Relaxed structures: P42/mnm MgF2(101) on P21/c Pb2O3(10-2)

3 cells of MgF2(101) on 1 of Pb2O3(10-2), with [10-1] along [010]; the film is strained by +3.0% and +2.1% in the plane and −1.7% along its normal. The learned potential PET-MAD placed the film on the substrate, for up to three pairs of terminations. DFT then relaxed up to 6 Å on each side of the interface, with the rest of the substrate held and the rest of the film rigid, and the same atoms of each slab alone.

The strained slab of P42/mnm MgF2(101) alone (96 F and 48 Mg atoms), relaxed in r2SCAN+rVV10:
144
Lattice="5.6587 0 0 0 14.0475 0 0 0 32" pbc="T T F"
F 3.744 3.258 6.579
F 0.915 3.636 6.579
F 3.745 7.941 6.579
F 0.915 8.319 6.579
F 3.745 12.623 6.579
F 0.915 13.001 6.579
Mg 5.281 2.419 7.321
Mg 2.451 4.475 7.322
Mg 5.281 7.102 7.321
Mg 2.452 9.157 7.322
Mg 5.281 11.784 7.321
Mg 2.452 13.84 7.321
F 4.125 0.872 7.962
F 1.295 1.339 7.962
F 4.124 5.555 7.962
F 1.295 6.021 7.963
F 4.125 10.237 7.962
F 1.295 10.704 7.963
F 5.439 3.203 9.098
F 2.609 3.692 9.098
F 5.439 7.885 9.098
F 2.61 8.374 9.098
F 5.439 12.567 9.098
F 2.61 13.056 9.097
Mg 1.409 2.25 9.771
Mg 4.238 4.643 9.77
Mg 1.409 6.933 9.771
Mg 4.238 9.326 9.771
Mg 1.409 11.615 9.77
Mg 4.238 14.008 9.77
F 0.209 0.852 10.512
F 3.039 1.359 10.512
F 0.21 5.534 10.512
F 3.039 6.042 10.512
F 0.209 10.217 10.512
F 3.039 10.725 10.512
F 1.481 3.183 11.535
F 4.311 3.712 11.536
F 1.481 7.865 11.536
F 4.311 8.394 11.536
F 1.481 12.547 11.536
F 4.311 13.076 11.536
Mg 3.116 2.276 12.275
Mg 0.287 4.618 12.275
Mg 3.116 6.959 12.275
Mg 0.287 9.3 12.275
Mg 3.116 11.641 12.275
Mg 0.287 13.983 12.275
F 1.913 0.861 13.011
F 4.745 1.351 13.014
F 1.913 5.543 13.011
F 4.745 6.033 13.014
F 1.913 10.226 13.011
F 4.745 10.716 13.014
F 3.206 3.202 14.019
F 0.379 3.692 14.021
F 3.206 7.884 14.019
F 0.379 8.374 14.021
F 3.206 12.567 14.019
F 0.379 13.057 14.021
Mg 4.833 2.276 14.757
Mg 2.004 4.618 14.757
Mg 4.833 6.959 14.757
Mg 2.004 9.3 14.757
Mg 4.833 11.641 14.757
Mg 2.004 13.983 14.757
F 3.63 0.861 15.493
F 0.803 1.351 15.496
F 3.63 5.543 15.493
F 0.803 6.033 15.496
F 3.63 10.226 15.493
F 0.803 10.716 15.496
F 4.923 3.202 16.501
F 2.096 3.692 16.503
F 4.923 7.884 16.501
F 2.096 8.374 16.503
F 4.923 12.567 16.501
F 2.096 13.057 16.503
Mg 0.891 2.276 17.239
Mg 3.721 4.618 17.24
Mg 0.891 6.959 17.239
Mg 3.721 9.3 17.24
Mg 0.891 11.641 17.239
Mg 3.721 13.983 17.24
F 5.346 0.861 17.976
F 2.52 1.351 17.979
F 5.346 5.543 17.976
F 2.52 6.033 17.979
F 5.346 10.226 17.976
F 2.52 10.716 17.979
F 0.981 3.202 18.983
F 3.813 3.692 18.986
F 0.981 7.884 18.983
F 3.813 8.374 18.986
F 0.981 12.567 18.983
F 3.813 13.057 18.986
Mg 2.608 2.276 19.722
Mg 5.438 4.618 19.722
Mg 2.608 6.959 19.722
Mg 5.438 9.3 19.722
Mg 2.608 11.641 19.722
Mg 5.438 13.983 19.722
F 1.404 0.861 20.458
F 4.237 1.351 20.461
F 1.404 5.543 20.458
F 4.237 6.033 20.461
F 1.404 10.226 20.458
F 4.237 10.716 20.461
F 2.687 3.196 21.481
F 5.515 3.7 21.483
F 2.687 7.878 21.481
F 5.515 8.383 21.483
F 2.687 12.561 21.481
F 5.515 13.065 21.483
Mg 4.316 2.299 22.219
Mg 1.487 4.595 22.217
Mg 4.316 6.981 22.219
Mg 1.487 9.277 22.217
Mg 4.316 11.664 22.219
Mg 1.487 13.96 22.217
F 3.109 0.865 22.899
F 0.28 1.343 22.899
F 3.109 5.548 22.899
F 0.28 6.025 22.899
F 3.109 10.23 22.899
F 0.28 10.708 22.899
F 4.428 3.216 24.032
F 1.599 3.679 24.032
F 4.428 7.899 24.032
F 1.599 8.362 24.032
F 4.428 12.581 24.032
F 1.599 13.044 24.032
Mg 3.264 0.075 24.672
Mg 0.436 2.134 24.67
Mg 3.264 4.758 24.672
Mg 0.436 6.816 24.67
Mg 3.264 9.44 24.672
Mg 0.436 11.499 24.67
F 4.795 0.924 25.423
F 1.968 1.29 25.426
F 4.795 5.606 25.423
F 1.968 5.973 25.426
F 4.795 10.289 25.423
F 1.968 10.655 25.426
